Relaxed structures from a DFT study of interstitial H in amorphous InGaZnO4 (cooled at 3 K/ps)

They can include metastable forms and reference structures, such as a clean host or a free molecule. Learned potentials proposed many of the starting structures, and made any amorphous part.

A periodic cell (Ga24HIn24O96Zn24, charge +1), relaxed in r2SCAN:
169
Lattice="12.7568 0 0 0 12.7568 0 0 0 12.7568" pbc="T T T"
Zn 2.525 10.679 0.04
O 12.359 8.26 0.117
O 9.666 1.155 0.185
O 5.059 3.968 0.343
O 4.692 10.425 0.334
O 2.483 8.664 0.412
Ga 8.563 9.037 0.393
O 9.846 10.494 0.412
O 1.638 5.406 0.602
O 5.198 7.385 0.554
O 5.202 0.797 0.74
O 9.501 7.456 0.697
Zn 12.47 4.798 0.885
Ga 4.207 8.781 1.084
In 11.867 10.098 1.154
O 11.82 3.1 1.331
Zn 5.263 5.643 1.279
In 6.234 11.681 1.257
Zn 5.85 2.554 1.438
O 2.497 2.324 1.472
Ga 8.432 4.375 1.517
In 1.13 7.4 1.467
Zn 0.42 0.459 1.778
O 2.175 11.977 1.811
O 7.128 5.59 1.859
O 7.632 9.722 1.863
Zn 9.01 1.268 1.994
O 7.687 2.754 2.047
Zn 2.485 4.287 2.023
O 12.18 6.22 2.192
O 11.585 11.966 2.22
O 7.904 12.459 2.377
In 3.64 0.791 2.525
O 0.54 9.245 2.589
In 9.337 10.95 2.636
O 9.753 4.799 2.691
In 10.235 6.925 2.74
O 10.612 9.214 2.792
O 4.123 5.245 2.876
O 3.785 9.043 2.92
O 5.063 12.017 3.036
O 4.963 2.339 3.167
In 11.241 3.218 3.291
O 2.027 6.833 3.279
In 1.974 10.54 3.355
O 12.725 1.306 3.517
O 1.315 3.877 3.564
Ga 7.071 6.096 3.636
Zn 7.193 8.791 3.571
Ga 3.846 7.151 3.658
O 5.745 7.382 3.707
O 9.682 1.914 3.763
O 8.466 7.298 3.841
Ga 4.769 3.91 4.018
Zn 6.742 12.433 4.037
Zn 7.868 2.873 4.081
Ga 12.021 9.266 4.051
Zn 4.818 10.322 4.095
Ga 11.759 12.449 4.123
In 0.49 5.723 4.258
O 6.576 4.426 4.429
O 2.672 0.974 4.489
Ga 1.328 2.282 4.487
O 11.921 7.375 4.527
O 6.71 10.451 4.525
O 0.145 10.969 4.548
O 9.945 11.746 4.479
O 11.691 4.415 4.9
O 7.367 1.201 5.011
O 3.137 10.67 5.084
O 3.601 3.907 5.445
O 3.628 7.123 5.5
In 9.383 0.789 5.678
O 11.097 9.452 5.708
O 11.455 0.588 5.8
Zn 10.324 4.75 6.137
O 8.727 3.505 6.19
Ga 3.075 5.523 6.225
Ga 11.172 7.677 6.181
In 3.002 12.506 6.222
O 0.91 2.49 6.298
Zn 9.641 10.614 6.298
Zn 6.909 4.406 6.447
O 9.75 6.571 6.389
O 1.248 5.658 6.451
O 5.211 12.252 6.503
Zn 6.28 1.147 6.569
O 6.923 6.301 6.564
O 1.078 8.857 6.596
O 5.162 9.055 6.717
O 8.304 9.218 6.72
In 6.624 10.485 6.692
Zn 5.256 7.174 6.794
In 3.108 9.164 6.751
O 8.239 12.007 6.774
In 12.68 10.532 6.863
Ga 12.737 1.042 7.013
Ga 8.25 7.437 6.975
O 1.058 12.294 7.011
Zn 3.819 2.806 7.062
O 5.821 2.969 7.176
Zn 0.656 4.016 7.538
O 4.371 5.564 7.553
O 10.897 11.133 7.798
O 11.748 7.654 7.897
O 3.422 1.09 7.957
O 9.741 1.353 7.953
Ga 9.265 3.138 7.951
O 10.758 4.167 8.107
O 3.224 10.976 8.09
In 0.942 7.124 8.166
O 2.916 7.754 8.322
O 2.567 3.658 8.401
O 6.556 0.93 8.619
O 12.583 1.62 8.747
In 4.866 12.292 8.653
In 8.268 12.418 8.818
O 8.362 7.513 8.89
Ga 6.388 2.725 9.034
O 6.651 10.812 8.963
O 7.936 3.781 9.066
Ga 3.779 4.903 9.125
Zn 10.354 7.524 9.131
O 0.277 5.106 9.154
O 0.256 10.326 9.268
Ga 1.966 11.102 9.403
In 2.05 1.912 9.548
Ga 11.054 10.626 9.549
Ga 10.886 1.296 9.574
Zn 8.012 9.295 9.653
O 5.069 3.777 9.774
Zn 8.146 5.676 9.756
Ga 11.373 4.554 9.927
O 9.204 10.844 9.983
O 10.055 5.94 10.268
O 1.624 12.694 10.253
O 9.05 0.861 10.364
O 1.176 7.369 10.403
In 3.27 7.986 10.359
O 5.206 8.553 10.534
O 11.046 8.867 10.478
O 3.391 5.819 10.639
O 11.355 12.365 10.587
O 10.918 2.837 10.668
O 4.806 12.223 10.704
O 2.487 9.991 10.827
In 0.413 9.134 11.102
O 6.493 2.271 11.219
O 1.279 3.21 11.153
In 1.369 5.322 11.167
O 6.859 5.564 11.214
In 5.839 10.429 11.153
O 3.429 1.793 11.316
Ga 0.242 12.467 11.429
Ga 5.753 4.076 11.456
Zn 8.505 2.262 11.62
O 7.604 8.85 11.599
Ga 5.056 1.021 11.669
Zn 6.258 7.356 11.674
O 12.041 5.314 11.766
In 9.268 12.074 11.853
H 8.166 4.753 12
In 10.866 7.04 11.961
O 7.215 11.692 12.17
O 0.421 10.903 12.403
Ga 2.042 2.208 12.485
Zn 11.333 2.242 12.495
O 8.713 4.066 12.454
O 0.41 1.065 12.661

A periodic cell (Ga24HIn24O96Zn24, charge +1), relaxed in HSE06:
169
Lattice="12.7568 0 0 0 12.7568 0 0 0 12.7568" pbc="T T T"
O 12.37 8.266 0.113
Zn 2.518 10.664 0.051
O 9.654 1.146 0.179
O 5.073 3.971 0.323
O 4.704 10.425 0.346
O 2.481 8.671 0.443
Ga 8.573 9.047 0.391
O 9.857 10.501 0.403
O 1.626 5.416 0.606
O 5.185 7.387 0.557
O 5.207 0.799 0.728
O 9.52 7.469 0.672
Zn 12.457 4.813 0.886
Ga 4.208 8.785 1.094
In 11.874 10.091 1.151
O 11.808 3.112 1.337
Zn 5.249 5.641 1.272
In 6.23 11.701 1.25
Zn 5.836 2.558 1.437
O 2.507 2.317 1.466
Ga 8.418 4.365 1.505
In 1.129 7.403 1.476
Zn 0.427 0.441 1.783
O 7.119 5.579 1.841
O 2.18 11.978 1.845
O 7.666 9.716 1.874
Zn 8.991 1.266 1.991
Zn 2.472 4.288 2.028
O 7.679 2.754 2.054
O 12.171 6.238 2.193
O 11.588 11.947 2.219
O 7.91 12.44 2.369
In 3.637 0.799 2.546
O 0.542 9.25 2.589
In 9.354 10.946 2.62
O 9.747 4.806 2.654
In 10.224 6.924 2.707
O 10.619 9.208 2.779
O 4.122 5.248 2.876
O 3.786 9.042 2.928
O 5.071 12.036 3.026
O 4.949 2.353 3.165
In 11.212 3.232 3.28
O 2.027 6.824 3.277
In 1.962 10.538 3.367
O 12.722 1.294 3.518
O 1.318 3.879 3.577
Ga 7.066 6.095 3.606
Zn 7.195 8.787 3.574
Ga 3.845 7.155 3.663
O 5.747 7.377 3.699
O 9.684 1.913 3.761
O 8.468 7.28 3.812
Ga 4.769 3.921 4.019
Ga 12.017 9.259 4.042
Zn 6.763 12.412 4.032
Zn 7.867 2.866 4.091
Zn 4.803 10.347 4.087
Ga 11.756 12.442 4.119
In 0.485 5.722 4.25
O 6.577 4.437 4.426
O 2.673 0.988 4.502
Ga 1.31 2.278 4.485
O 11.951 7.383 4.537
O 6.689 10.444 4.535
O 0.136 10.961 4.542
O 9.942 11.741 4.462
O 11.673 4.432 4.869
O 7.382 1.185 5.018
O 3.125 10.686 5.086
O 3.616 3.922 5.451
O 3.636 7.123 5.5
In 9.387 0.763 5.67
O 11.102 9.447 5.701
O 11.446 0.57 5.801
Zn 10.326 4.759 6.141
O 8.727 3.519 6.191
Ga 3.074 5.531 6.222
Ga 11.182 7.678 6.173
In 2.997 12.514 6.227
O 0.881 2.493 6.288
Zn 9.639 10.593 6.308
Zn 6.915 4.415 6.443
O 9.751 6.586 6.378
O 1.253 5.662 6.455
O 5.208 12.246 6.516
Zn 6.289 1.136 6.573
O 6.914 6.303 6.642
O 1.091 8.887 6.625
O 5.15 9.064 6.747
O 8.283 9.211 6.688
In 6.618 10.479 6.697
Zn 5.241 7.178 6.824
In 3.11 9.191 6.769
In 12.681 10.541 6.845
O 8.247 11.999 6.785
Ga 12.729 1.041 7.007
Ga 8.255 7.438 6.985
O 1.051 12.298 6.984
Zn 3.824 2.812 7.066
O 5.825 2.963 7.169
Zn 0.672 4.021 7.542
O 4.336 5.568 7.571
O 10.912 11.098 7.796
Ga 9.266 3.135 7.944
O 11.766 7.622 7.881
O 3.422 1.084 7.954
O 9.743 1.355 7.954
O 10.753 4.165 8.106
O 3.217 10.99 8.105
In 0.953 7.128 8.166
O 2.91 7.77 8.321
O 2.566 3.635 8.414
O 6.556 0.931 8.619
O 12.585 1.604 8.744
In 4.866 12.295 8.65
In 8.26 12.413 8.821
O 8.394 7.532 8.891
Ga 6.39 2.729 9.019
O 6.659 10.814 8.965
O 7.937 3.776 9.055
Ga 3.767 4.885 9.135
Zn 10.381 7.52 9.127
O 0.279 5.104 9.164
O 0.257 10.34 9.3
Ga 1.968 11.098 9.422
Ga 10.887 1.297 9.571
In 2.05 1.902 9.555
Ga 11.066 10.632 9.554
Zn 8.02 9.301 9.672
O 5.075 3.778 9.772
Zn 8.161 5.681 9.753
Ga 11.375 4.55 9.922
O 9.217 10.851 9.982
O 10.07 5.94 10.269
In 3.27 7.982 10.344
O 1.621 12.694 10.258
O 9.05 0.845 10.357
O 1.179 7.375 10.399
O 11.059 8.863 10.477
O 3.367 5.823 10.626
O 5.19 8.566 10.555
O 11.359 12.372 10.587
O 10.925 2.834 10.666
O 4.831 12.226 10.694
O 2.486 9.978 10.834
In 0.42 9.133 11.102
O 6.489 2.267 11.209
O 1.302 3.214 11.157
In 1.36 5.325 11.172
O 6.864 5.57 11.203
In 5.833 10.431 11.164
O 3.42 1.769 11.313
Ga 5.775 4.075 11.445
Ga 0.24 12.463 11.429
Zn 8.5 2.25 11.607
O 7.6 8.857 11.609
Ga 5.054 1.024 11.662
Zn 6.254 7.363 11.684
O 12.043 5.327 11.767
In 9.263 12.071 11.848
In 10.882 7.053 11.948
H 8.149 4.746 11.994
O 7.221 11.67 12.181
O 8.684 4.055 12.446
O 0.424 10.903 12.406
Ga 2.044 2.199 12.485
Zn 11.327 2.232 12.506
O 0.412 1.06 12.662

A periodic cell (Ga24HIn24O96Zn24, net moment 1 μB), relaxed in r2SCAN:
169
Lattice="12.7568 0 0 0 12.7568 0 0 0 12.7568" pbc="T T T"
H 7.894 1.246 0.066
O 12.429 8.265 0.148
Zn 2.581 10.687 0.073
O 4.913 3.968 0.342
O 4.839 10.383 0.323
O 10.194 0.961 0.433
O 2.554 8.637 0.375
Ga 8.603 9.037 0.422
O 9.903 10.465 0.412
O 5.235 7.383 0.507
O 1.696 5.419 0.61
O 5.19 0.765 0.722
O 9.548 7.445 0.658
Zn 12.582 4.751 0.909
Ga 4.272 8.78 1.074
Zn 5.27 5.65 1.217
In 11.92 10.119 1.17
O 11.788 3.056 1.294
Ga 8.435 4.369 1.288
In 6.275 11.677 1.273
Zn 5.771 2.555 1.377
Zn 12.151 0.966 1.487
O 2.622 2.395 1.463
In 1.197 7.413 1.48
O 2.481 11.784 1.725
O 7.138 5.548 1.755
Zn 8.97 1.272 1.907
O 7.656 2.762 1.898
O 7.716 9.708 1.922
Zn 2.579 4.305 2.019
O 12.236 6.19 2.189
O 11.48 11.952 2.262
O 7.931 12.464 2.392
In 3.615 0.759 2.464
O 9.749 4.809 2.493
O 0.599 9.261 2.597
In 10.293 6.92 2.684
In 9.393 10.966 2.652
O 10.67 9.206 2.796
O 4.196 5.26 2.876
O 3.853 9.01 2.903
O 5.099 12.056 3.039
O 5.013 2.316 3.171
In 11.129 3.313 3.284
O 2.092 6.813 3.277
In 1.999 10.612 3.345
O 12.54 1.4 3.473
O 1.319 3.886 3.511
Ga 7.134 6.074 3.526
Ga 3.922 7.17 3.643
O 9.589 1.978 3.726
O 5.832 7.365 3.714
Zn 7.306 8.797 3.71
O 8.534 7.245 3.767
Zn 7.734 2.803 3.91
Ga 4.821 3.905 3.996
Zn 4.826 10.343 4.035
Zn 6.747 12.443 4.048
Ga 12.076 9.267 4.053
Ga 11.771 12.475 4.132
In 0.522 5.72 4.244
O 2.576 0.915 4.399
Ga 1.256 2.259 4.374
O 6.648 4.416 4.388
O 11.995 7.387 4.524
O 6.69 10.482 4.511
O 0.17 11.008 4.532
O 9.952 11.776 4.515
O 11.64 4.487 4.874
O 7.361 1.22 5.006
O 3.17 10.675 5.083
O 3.664 3.927 5.425
O 3.688 7.176 5.486
In 9.385 0.855 5.668
O 11.171 9.453 5.716
O 11.454 0.616 5.822
O 0.917 2.516 6.207
Zn 10.328 4.744 6.208
Ga 3.121 5.56 6.164
Ga 11.217 7.665 6.171
In 3.031 12.53 6.194
O 9.777 6.584 6.349
O 8.298 9.196 6.308
Zn 9.676 10.621 6.264
O 8.772 3.434 6.36
Zn 7.015 4.42 6.41
O 1.298 5.676 6.411
O 5.247 12.27 6.493
Zn 6.328 1.159 6.596
O 6.994 6.303 6.582
O 1.137 8.876 6.615
In 6.687 10.501 6.678
Zn 5.341 7.188 6.772
O 5.222 9.07 6.797
In 3.171 9.174 6.765
O 8.288 12.052 6.802
In 12.722 10.542 6.871
Ga 0.025 1.082 6.983
Ga 8.301 7.495 6.961
O 1.081 12.322 6.977
Zn 3.88 2.842 7.053
O 5.896 3.005 7.181
Zn 0.733 4.03 7.489
O 4.392 5.601 7.505
O 10.916 11.085 7.801
O 3.474 1.117 7.926
O 11.785 7.59 7.893
O 9.847 1.323 8.072
Ga 9.332 3.109 8.108
O 10.796 4.199 8.111
O 3.254 10.997 8.084
In 0.991 7.156 8.168
O 2.59 3.679 8.359
O 2.955 7.769 8.361
O 6.599 0.937 8.635
In 4.917 12.283 8.635
O 12.694 1.697 8.713
O 8.497 7.817 8.78
In 8.359 12.467 8.858
Ga 6.368 2.735 9.04
O 6.742 10.856 8.957
Ga 3.767 4.974 9.064
O 0.37 5.144 9.125
Zn 10.351 7.551 9.111
O 0.313 10.318 9.248
O 8.052 3.509 9.397
Ga 2.014 11.114 9.415
In 2.08 1.942 9.546
Ga 11.035 1.313 9.613
Ga 11.123 10.643 9.563
O 5.031 3.813 9.691
Zn 8.105 9.398 9.71
Ga 11.48 4.616 9.868
O 9.3 10.921 10.051
O 1.651 12.71 10.223
O 10.118 5.961 10.284
O 1.226 7.374 10.439
In 3.313 8.007 10.409
O 9.113 0.879 10.496
O 5.246 8.585 10.503
O 11.121 8.869 10.486
O 10.995 2.922 10.56
O 3.459 5.814 10.646
O 11.461 12.411 10.551
Zn 8.451 5.103 10.677
O 4.824 12.18 10.686
O 2.526 10.024 10.857
In 0.469 9.152 11.118
O 6.282 2.29 11.173
O 1.333 3.241 11.162
In 1.428 5.331 11.189
In 5.922 10.433 11.166
O 3.404 1.782 11.307
O 6.718 5.532 11.285
Zn 8.212 2.293 11.383
Ga 5.528 4.127 11.428
Ga 0.32 12.501 11.468
Zn 6.301 7.37 11.609
O 7.638 8.877 11.624
Ga 4.984 0.967 11.665
O 12.089 5.304 11.79
In 9.382 12.113 11.936
In 10.964 7.08 11.954
O 7.3 11.715 12.197
O 8.955 3.874 12.327
O 0.408 10.896 12.387
Ga 2.038 2.198 12.519
Zn 10.733 2.794 12.454
O 0.586 1.008 12.72

A periodic cell (Ga24HIn24O96Zn24, net moment 1 μB), relaxed in HSE06:
169
Lattice="12.7568 0 0 0 12.7568 0 0 0 12.7568" pbc="T T T"
O 0.629 1.021 0.015
Zn 2.564 10.69 0.118
O 12.433 8.286 0.166
O 4.848 4.02 0.33
O 4.855 10.371 0.326
O 10.208 1.005 0.434
O 2.537 8.666 0.425
Ga 8.603 9.061 0.393
O 9.92 10.473 0.395
O 5.23 7.405 0.512
O 1.689 5.454 0.614
O 9.543 7.472 0.62
O 5.198 0.735 0.731
Zn 12.583 4.786 0.928
Ga 4.261 8.783 1.096
Zn 5.257 5.674 1.226
In 11.93 10.124 1.195
Zn 5.72 2.582 1.312
O 11.795 3.091 1.327
Ga 8.418 4.356 1.263
In 6.222 11.652 1.324
Zn 12.151 1.003 1.509
O 2.67 2.413 1.477
In 1.191 7.43 1.509
O 7.644 2.713 1.754
O 7.122 5.518 1.755
O 2.498 11.794 1.761
Zn 8.978 1.247 1.897
O 7.713 9.734 1.89
Zn 2.581 4.338 2.018
O 12.216 6.228 2.198
O 11.453 11.958 2.261
O 9.732 4.828 2.445
O 7.913 12.448 2.357
In 3.633 0.775 2.489
In 10.268 6.929 2.636
O 0.597 9.285 2.623
In 9.396 10.976 2.638
O 10.658 9.213 2.778
O 4.195 5.282 2.885
O 3.872 9.007 2.923
O 5.085 12.049 3.075
O 5.076 2.354 3.162
In 11.071 3.352 3.283
O 2.083 6.815 3.29
In 1.983 10.642 3.372
O 12.518 1.405 3.492
O 1.304 3.914 3.487
Ga 7.146 6.066 3.515
Zn 7.277 8.785 3.647
O 9.534 2.017 3.687
Ga 3.916 7.176 3.653
O 8.536 7.248 3.741
O 5.84 7.347 3.708
Zn 7.559 2.719 3.755
Ga 4.826 3.934 3.999
Ga 12.054 9.258 4.043
Zn 4.814 10.337 4.089
Zn 6.765 12.385 4.055
Ga 11.737 12.5 4.136
Ga 1.258 2.285 4.33
In 0.507 5.724 4.253
O 2.595 0.954 4.393
O 6.671 4.412 4.379
O 12.014 7.399 4.546
O 6.698 10.448 4.536
O 0.137 11.034 4.527
O 9.921 11.816 4.499
O 11.604 4.508 4.863
O 7.311 1.209 4.963
O 3.15 10.692 5.105
O 3.672 3.961 5.418
O 3.7 7.189 5.49
In 9.336 0.92 5.585
O 11.147 9.46 5.686
O 11.395 0.663 5.853
O 0.918 2.561 6.147
Ga 3.123 5.584 6.17
Ga 11.195 7.68 6.163
In 3.055 12.557 6.187
Zn 10.348 4.715 6.269
Zn 9.68 10.673 6.271
O 8.832 3.298 6.442
Zn 7.101 4.394 6.375
O 1.302 5.688 6.418
O 9.78 6.571 6.39
O 8.325 9.229 6.422
O 5.263 12.25 6.516
Zn 6.357 1.143 6.605
O 7.023 6.288 6.605
O 1.156 8.922 6.652
In 6.702 10.506 6.714
Zn 5.364 7.186 6.752
O 5.23 9.078 6.811
In 3.185 9.198 6.802
In 12.746 10.576 6.781
O 8.314 12.141 6.84
Ga 0.063 1.12 6.899
O 1.091 12.354 6.92
Zn 3.906 2.868 7.034
Ga 8.306 7.498 7.004
O 5.921 3.021 7.154
Zn 0.771 4.033 7.506
O 4.391 5.62 7.508
O 10.983 11.063 7.765
O 3.504 1.131 7.919
O 11.788 7.619 7.877
O 3.255 11.019 8.123
Ga 9.373 3.05 8.202
O 10.814 4.163 8.157
In 0.978 7.163 8.162
O 9.891 1.289 8.422
O 2.616 3.687 8.355
O 2.932 7.769 8.353
O 6.588 0.966 8.634
O 0.097 1.795 8.628
In 4.923 12.312 8.64
O 8.503 7.806 8.824
In 8.37 12.489 8.92
Ga 6.364 2.763 8.997
O 6.777 10.859 8.998
Ga 3.784 4.98 9.06
O 0.378 5.166 9.139
Zn 10.359 7.493 9.096
O 0.306 10.35 9.339
O 8.046 3.498 9.428
Ga 11.151 10.507 9.478
Ga 2.017 11.123 9.451
Ga 11.334 1.413 9.594
In 2.162 1.962 9.552
O 5.03 3.798 9.694
Zn 8.135 9.421 9.727
Ga 11.502 4.637 9.903
O 9.415 10.928 10.046
O 1.632 12.738 10.211
O 10.13 5.949 10.298
In 3.293 7.994 10.38
O 1.232 7.389 10.454
O 5.218 8.546 10.477
O 11.147 8.808 10.477
O 11.027 2.926 10.593
O 3.451 5.816 10.632
O 11.477 12.597 10.628
Zn 8.439 5.149 10.668
O 4.903 12.208 10.693
O 8.503 0.635 10.827
O 2.544 10.03 10.881
In 5.834 10.377 11.137
O 1.368 3.257 11.168
In 1.439 5.345 11.202
In 0.49 9.158 11.156
O 3.387 1.756 11.327
O 6.256 2.337 11.301
Zn 8.207 2.397 11.339
O 6.705 5.539 11.279
Ga 5.517 4.136 11.434
Ga 0.365 12.53 11.512
Zn 6.287 7.374 11.617
O 7.595 8.922 11.623
Ga 4.973 0.996 11.684
H 7.369 12.468 11.709
O 12.101 5.325 11.796
In 9.706 12.132 11.909
In 10.984 7.097 11.951
O 7.288 11.631 12.221
O 8.975 3.901 12.308
O 0.391 10.916 12.401
Ga 2.049 2.225 12.544
Zn 10.735 2.834 12.49

A periodic cell (Ga24HIn24O96Zn24, charge -1), relaxed in r2SCAN:
169
Lattice="12.7568 0 0 0 12.7568 0 0 0 12.7568" pbc="T T T"
O 12.425 8.266 0.139
Zn 2.58 10.691 0.07
H 7.827 1.089 0.242
O 4.974 3.931 0.346
O 4.819 10.381 0.32
O 2.551 8.634 0.356
Ga 8.589 9.048 0.43
O 9.899 10.474 0.418
O 10.319 0.934 0.463
O 5.209 7.361 0.488
O 1.698 5.423 0.604
O 5.175 0.773 0.7
O 9.558 7.458 0.669
Zn 12.57 4.775 0.899
Ga 4.27 8.771 1.063
Zn 5.292 5.628 1.206
In 11.914 10.109 1.164
In 6.281 11.696 1.248
O 11.806 3.078 1.278
Ga 8.438 4.392 1.315
Zn 5.836 2.521 1.41
Zn 12.137 0.945 1.469
O 2.623 2.412 1.451
In 1.202 7.417 1.473
O 7.161 5.611 1.749
O 2.472 11.786 1.722
Zn 8.897 1.288 1.817
O 7.662 2.839 2.028
Zn 2.589 4.315 2.018
O 7.734 9.682 1.962
O 12.248 6.207 2.194
O 11.501 11.909 2.287
In 3.602 0.77 2.446
O 7.929 12.451 2.409
O 9.773 4.82 2.502
O 0.608 9.259 2.595
In 10.293 6.927 2.68
In 9.398 10.963 2.651
O 10.68 9.189 2.805
O 4.219 5.263 2.871
O 3.848 9.008 2.89
O 5.093 12.071 3.01
O 4.988 2.308 3.171
In 11.133 3.284 3.263
O 2.11 6.803 3.264
In 1.996 10.62 3.345
O 12.553 1.385 3.462
O 1.347 3.88 3.517
Ga 7.125 6.095 3.531
Ga 3.938 7.173 3.643
O 9.623 1.933 3.723
O 5.84 7.394 3.747
O 8.55 7.23 3.798
Zn 7.369 8.821 3.828
Zn 7.841 2.858 4.015
Ga 4.839 3.902 3.995
Zn 4.823 10.352 3.995
Zn 6.731 12.476 4.033
Ga 12.086 9.262 4.056
Ga 11.783 12.462 4.13
In 0.532 5.711 4.225
O 2.569 0.902 4.396
Ga 1.256 2.252 4.372
O 6.642 4.444 4.407
O 12.033 7.387 4.54
O 6.658 10.524 4.515
O 0.183 10.995 4.549
O 9.963 11.744 4.524
O 11.661 4.469 4.847
O 7.377 1.22 5.025
O 3.176 10.675 5.077
O 3.67 3.93 5.42
O 3.682 7.184 5.486
In 9.394 0.804 5.658
O 11.178 9.441 5.723
O 11.467 0.589 5.823
O 8.256 9.172 6.142
O 0.912 2.509 6.206
Zn 10.334 4.757 6.155
Ga 3.121 5.559 6.153
Ga 11.252 7.656 6.181
In 3.029 12.531 6.194
O 8.77 3.473 6.273
O 9.799 6.591 6.35
Zn 9.665 10.585 6.259
Zn 6.991 4.438 6.441
O 1.298 5.676 6.407
O 5.236 12.285 6.491
Zn 6.317 1.177 6.592
O 6.993 6.318 6.612
O 1.142 8.881 6.628
In 6.682 10.514 6.674
Zn 5.336 7.195 6.79
O 5.227 9.076 6.817
In 3.176 9.181 6.764
O 8.3 12.015 6.822
Ga 8.312 7.515 6.908
In 12.715 10.543 6.882
Ga 0.019 1.079 6.993
O 1.082 12.319 6.993
Zn 3.88 2.849 7.06
O 5.881 3.008 7.182
Zn 0.712 4.032 7.478
O 4.38 5.608 7.503
O 10.899 11.059 7.803
O 3.46 1.122 7.927
O 11.801 7.581 7.906
O 9.821 1.341 8.041
Ga 9.323 3.133 8.033
O 10.819 4.191 8.061
O 3.257 11.002 8.084
In 1.008 7.156 8.169
O 2.576 3.686 8.353
O 2.966 7.782 8.369
O 6.601 0.942 8.613
In 4.918 12.297 8.634
O 12.665 1.701 8.715
O 8.54 7.938 8.695
In 8.353 12.491 8.875
O 6.731 10.861 8.952
Ga 6.392 2.741 9.06
Ga 3.758 4.977 9.063
O 0.366 5.15 9.119
Zn 10.347 7.553 9.104
O 8.022 3.631 9.229
O 0.308 10.329 9.248
Ga 2.01 11.123 9.409
In 2.057 1.95 9.538
Ga 10.979 1.343 9.625
Ga 11.109 10.667 9.575
O 5.03 3.835 9.679
Ga 11.462 4.631 9.837
Zn 8.118 9.424 9.752
O 9.296 10.955 10.075
O 1.649 12.716 10.218
O 10.093 5.957 10.266
O 1.219 7.384 10.431
In 3.306 8.006 10.425
O 9.108 0.929 10.503
O 5.248 8.556 10.508
O 11.111 8.879 10.483
O 11.46 12.429 10.535
O 10.999 2.957 10.557
O 3.434 5.818 10.643
Zn 8.47 4.96 10.685
O 4.829 12.189 10.685
O 2.529 10.031 10.85
O 6.28 2.285 11.09
In 0.46 9.16 11.111
O 1.314 3.247 11.159
In 1.409 5.337 11.184
In 5.891 10.408 11.153
O 3.394 1.804 11.289
O 6.745 5.505 11.292
Ga 5.548 4.111 11.418
Ga 0.308 12.511 11.46
Ga 4.972 0.993 11.645
Zn 6.322 7.336 11.611
O 7.67 8.802 11.616
Zn 8.104 2.073 11.759
O 12.08 5.337 11.785
In 10.938 7.093 11.938
In 9.354 12.16 11.973
O 7.31 11.56 12.194
Zn 10.721 2.778 12.449
O 8.929 3.83 12.362
O 0.401 10.9 12.377
Ga 2.032 2.208 12.511
O 0.619 0.991 12.726
